Relaxed structures: Fm-3m TiC(100) on Fm-3m LaP(100)

10 cells of TiC(100) on 5 of LaP(100), with [021] along [01-3]; the film is strained by −1.1% and −1.1% in the plane and +0.7% along its normal. The learned potential PET-MAD placed the film on the substrate, for up to three pairs of terminations. DFT then relaxed up to 6 Å on each side of the interface, with the rest of the substrate held and the rest of the film rigid, and the same atoms of each slab alone.

The interface (60 C, 40 La, 40 P and 60 Ti atoms), relaxed in r2SCAN+rVV10:
200
Lattice="4.2778 8.5556 0 -8.5556 4.2778 0 0 0 48" pbc="T T F"
P -0.001 0.009 6.671
La -2.137 2.151 6.722
P -4.279 4.287 6.671
P -0.001 4.287 6.671
La -6.415 6.429 6.722
La -2.137 6.429 6.722
La 2.141 6.429 6.722
P -4.279 8.565 6.671
P -0.001 8.565 6.671
La -2.137 10.707 6.722
P -2.145 2.144 9.633
P -6.423 6.421 9.633
P -2.145 6.422 9.633
P 2.133 6.421 9.633
P -2.145 10.699 9.633
La 0.003 0.008 9.665
La -4.275 4.286 9.665
La 0.003 4.286 9.665
La -4.275 8.564 9.665
La 0.003 8.564 9.665
P 0 0 12.646
La -2.139 2.139 12.646
P -4.278 4.278 12.646
P 0 4.278 12.646
La -6.417 6.417 12.646
La -2.139 6.417 12.646
La 2.139 6.417 12.646
P -4.278 8.556 12.646
P 0 8.556 12.646
La -2.139 10.694 12.646
La 0 0 15.67
P -2.139 2.139 15.67
La -4.278 4.278 15.67
La 0 4.278 15.67
P -6.417 6.417 15.67
P -2.139 6.417 15.67
P 2.139 6.417 15.67
La -4.278 8.556 15.67
La 0 8.556 15.67
P -2.139 10.694 15.67
P 0 0 18.695
La -2.139 2.139 18.695
P -4.278 4.278 18.695
P 0 4.278 18.695
La -6.417 6.417 18.695
La -2.139 6.417 18.695
La 2.139 6.417 18.695
P -4.278 8.556 18.695
P 0 8.556 18.695
La -2.139 10.694 18.695
La 0 0 21.72
P -2.139 2.139 21.72
La -4.278 4.278 21.72
La 0 4.278 21.72
P -6.417 6.417 21.72
P -2.139 6.417 21.72
P 2.139 6.417 21.72
La -4.278 8.556 21.72
La 0 8.556 21.72
P -2.139 10.694 21.72
La -2.133 2.133 24.747
P -8.551 4.284 24.695
P -4.265 4.269 24.693
La -6.414 6.418 24.747
La -2.141 6.408 24.749
La 2.135 6.416 24.749
P -0.006 8.54 24.698
P -4.286 8.558 24.701
La -2.139 10.691 24.692
P 0 4.275 24.844
P -2.139 10.69 27.592
P -2.187 2.071 27.749
La -4.314 4.205 27.683
P -6.351 6.354 27.741
La -4.24 8.609 27.695
La -0.061 8.591 27.69
La -4.212 12.795 27.689
P -2.201 6.455 27.77
P 2.191 6.475 27.761
La 0.001 4.268 27.88
C -4.665 3.498 30.335
C -7.735 3.895 30.34
C -0.785 8.982 30.34
C -3.855 9.382 30.345
Ti -2.123 10.714 30.27
Ti -3.354 1.77 30.475
C 1.247 2.621 30.516
C -1.663 3.073 30.512
Ti -6.009 5.208 30.474
C 1.701 5.53 30.519
C -1.21 5.985 30.514
C -4.263 6.445 30.465
Ti 3.391 6.83 30.485
Ti -2.513 7.675 30.485
C 2.159 8.578 30.465
Ti -0.437 1.344 30.62
Ti -2.938 4.759 30.612
Ti 0.475 7.258 30.622
Ti -5.58 8.125 30.629
Ti 0.019 4.301 30.784
C -3.413 1.745 32.615
Ti -4.71 3.438 32.624
Ti -7.673 3.851 32.627
C -5.981 5.147 32.616
C -2.538 7.732 32.618
Ti -0.845 9.031 32.628
Ti -3.808 9.443 32.63
C -2.12 10.718 32.566
C -5.106 11.135 32.619
C -0.419 1.3 32.665
Ti -1.714 3.015 32.732
C -2.983 4.739 32.662
Ti 1.749 5.588 32.738
Ti -1.269 6.032 32.735
Ti -4.26 6.439 32.682
Ti -7.251 6.847 32.735
C 0.455 7.303 32.666
C -5.536 8.142 32.669
Ti 2.157 8.58 32.683
C 0.018 4.301 32.76
Ti -0.41 1.294 34.847
Ti -3.417 1.737 34.83
C -1.702 3.015 34.838
C -4.695 3.445 34.807
C -7.68 3.866 34.808
Ti -2.99 4.73 34.846
Ti -5.973 5.143 34.83
C 1.738 5.588 34.839
C -1.269 6.021 34.838
C -4.26 6.44 34.821
C -7.251 6.859 34.839
Ti 0.447 7.31 34.847
Ti -2.546 7.737 34.831
Ti -5.53 8.15 34.848
C 2.157 8.58 34.821
C -0.838 9.015 34.808
C -3.824 9.436 34.809
Ti -2.12 10.719 34.817
Ti -5.101 11.144 34.831
Ti 0.018 4.301 34.865
C -0.409 1.306 37.01
C -3.404 1.733 37.01
Ti -1.693 3.019 37.001
Ti -4.687 3.447 37.001
Ti -7.682 3.875 37.001
C 0.018 4.3 37.01
C -2.976 4.728 37.01
C -5.971 5.156 37.01
Ti 1.729 5.586 37.001
Ti -1.265 6.014 37.001
Ti -4.26 6.442 37.001
Ti -7.254 6.869 37.001
C 0.446 7.295 37.01
C -2.548 7.722 37.01
C -5.543 8.15 37.01
Ti 2.157 8.581 37.001
Ti -0.837 9.008 37.001
Ti -3.832 9.436 37.001
C -2.121 10.717 37.01
C -5.115 11.145 37.01
Ti -0.41 1.308 39.155
Ti -3.404 1.736 39.155
C -1.694 3.017 39.174
C -4.689 3.445 39.174
C -7.683 3.873 39.174
Ti 0.018 4.302 39.155
Ti -2.977 4.73 39.155
Ti -5.971 5.158 39.155
C 1.728 5.584 39.174
C -1.266 6.011 39.174
C -4.261 6.439 39.174
C -7.255 6.867 39.174
Ti 0.446 7.297 39.155
Ti -2.549 7.725 39.155
Ti -5.543 8.152 39.155
C 2.156 8.578 39.174
C -0.839 9.006 39.174
C -3.833 9.434 39.174
Ti -2.121 10.719 39.155
Ti -5.116 11.147 39.155
Ti -1.694 3.018 41.257
Ti -4.688 3.446 41.257
Ti -7.683 3.874 41.257
Ti 1.728 5.585 41.257
Ti -1.266 6.013 41.257
Ti -4.261 6.44 41.257
Ti -7.255 6.868 41.257
Ti 2.156 8.579 41.257
Ti -0.838 9.007 41.257
Ti -3.833 9.435 41.257
C -0.41 1.306 41.362
C -3.405 1.734 41.362
C 0.017 4.301 41.362
C -2.977 4.729 41.362
C -5.972 5.156 41.362
C 0.445 7.295 41.362
C -2.549 7.723 41.362
C -5.544 8.151 41.362
C -2.122 10.717 41.362
C -5.116 11.145 41.362

The strained slab of Fm-3m TiC(100) alone (60 C and 60 Ti atoms), relaxed in r2SCAN+rVV10:
120
Lattice="4.2778 8.5556 0 -8.5556 4.2778 0 0 0 24" pbc="T T F"
C -1.692 3.02 6.538
C -4.686 3.448 6.537
C -7.681 3.875 6.538
C 1.73 5.586 6.537
C -1.264 6.014 6.537
C -4.258 6.442 6.538
C -7.253 6.87 6.537
C 2.158 8.581 6.537
C -0.836 9.008 6.538
C -3.831 9.436 6.537
Ti -0.408 1.309 6.647
Ti -3.403 1.737 6.647
Ti 0.02 4.304 6.647
Ti -2.975 4.731 6.647
Ti -5.969 5.159 6.647
Ti 0.447 7.298 6.647
Ti -2.547 7.726 6.647
Ti -5.542 8.154 6.647
Ti -2.119 10.72 6.647
Ti -5.114 11.148 6.647
C -0.408 1.309 8.732
C -3.403 1.737 8.732
C 0.019 4.303 8.732
C -2.975 4.731 8.732
C -5.969 5.159 8.732
C 0.447 7.298 8.732
C -2.547 7.726 8.732
C -5.542 8.153 8.732
C -2.119 10.72 8.732
C -5.114 11.148 8.732
Ti -1.692 3.02 8.769
Ti -4.686 3.448 8.769
Ti -7.681 3.876 8.769
Ti 1.731 5.587 8.769
Ti -1.264 6.014 8.769
Ti -4.258 6.442 8.769
Ti -7.253 6.87 8.769
Ti 2.158 8.581 8.769
Ti -0.836 9.009 8.769
Ti -3.831 9.437 8.769
Ti -0.408 1.309 10.923
Ti -3.403 1.736 10.923
C -1.692 3.02 10.905
C -4.686 3.448 10.905
C -7.68 3.875 10.905
Ti 0.019 4.303 10.923
Ti -2.975 4.731 10.923
Ti -5.969 5.159 10.923
C 1.731 5.586 10.905
C -1.264 6.014 10.905
C -4.258 6.442 10.905
C -7.253 6.87 10.905
Ti 0.447 7.298 10.923
Ti -2.547 7.725 10.923
Ti -5.542 8.153 10.923
C 2.159 8.581 10.905
C -0.836 9.009 10.905
C -3.83 9.437 10.905
Ti -2.119 10.72 10.923
Ti -5.114 11.148 10.923
C -0.408 1.307 13.092
C -3.402 1.735 13.092
Ti -1.691 3.021 13.083
Ti -4.686 3.449 13.083
Ti -7.68 3.877 13.083
C 0.02 4.302 13.092
C -2.975 4.729 13.092
C -5.969 5.157 13.092
Ti 1.731 5.588 13.083
Ti -1.264 6.015 13.083
Ti -4.258 6.443 13.083
Ti -7.252 6.871 13.083
C 0.448 7.296 13.092
C -2.547 7.724 13.092
C -5.541 8.152 13.092
Ti 2.159 8.582 13.083
Ti -0.836 9.01 13.083
Ti -3.83 9.438 13.083
C -2.119 10.718 13.092
C -5.114 11.146 13.092
Ti -0.408 1.31 15.238
Ti -3.403 1.737 15.238
Ti 0.019 4.304 15.238
Ti -2.975 4.732 15.238
Ti -5.97 5.16 15.238
Ti 0.447 7.298 15.238
Ti -2.547 7.726 15.238
Ti -5.542 8.154 15.238
Ti -2.119 10.721 15.238
Ti -5.114 11.148 15.238
C -1.693 3.018 15.257
C -4.687 3.446 15.257
C -7.682 3.874 15.257
C 1.73 5.585 15.257
C -1.265 6.013 15.257
C -4.259 6.441 15.257
C -7.254 6.869 15.257
C 2.157 8.58 15.257
C -0.837 9.007 15.257
C -3.832 9.435 15.257
Ti -1.692 3.02 17.34
Ti -4.687 3.447 17.34
Ti -7.681 3.875 17.34
Ti 1.73 5.586 17.34
Ti -1.265 6.014 17.34
Ti -4.259 6.442 17.34
Ti -7.254 6.87 17.34
Ti 2.158 8.581 17.34
Ti -0.837 9.008 17.34
Ti -3.831 9.436 17.34
C -0.409 1.308 17.445
C -3.403 1.736 17.445
C 0.019 4.302 17.445
C -2.975 4.73 17.445
C -5.97 5.158 17.445
C 0.447 7.297 17.445
C -2.548 7.725 17.445
C -5.542 8.152 17.445
C -2.12 10.719 17.445
C -5.114 11.147 17.445
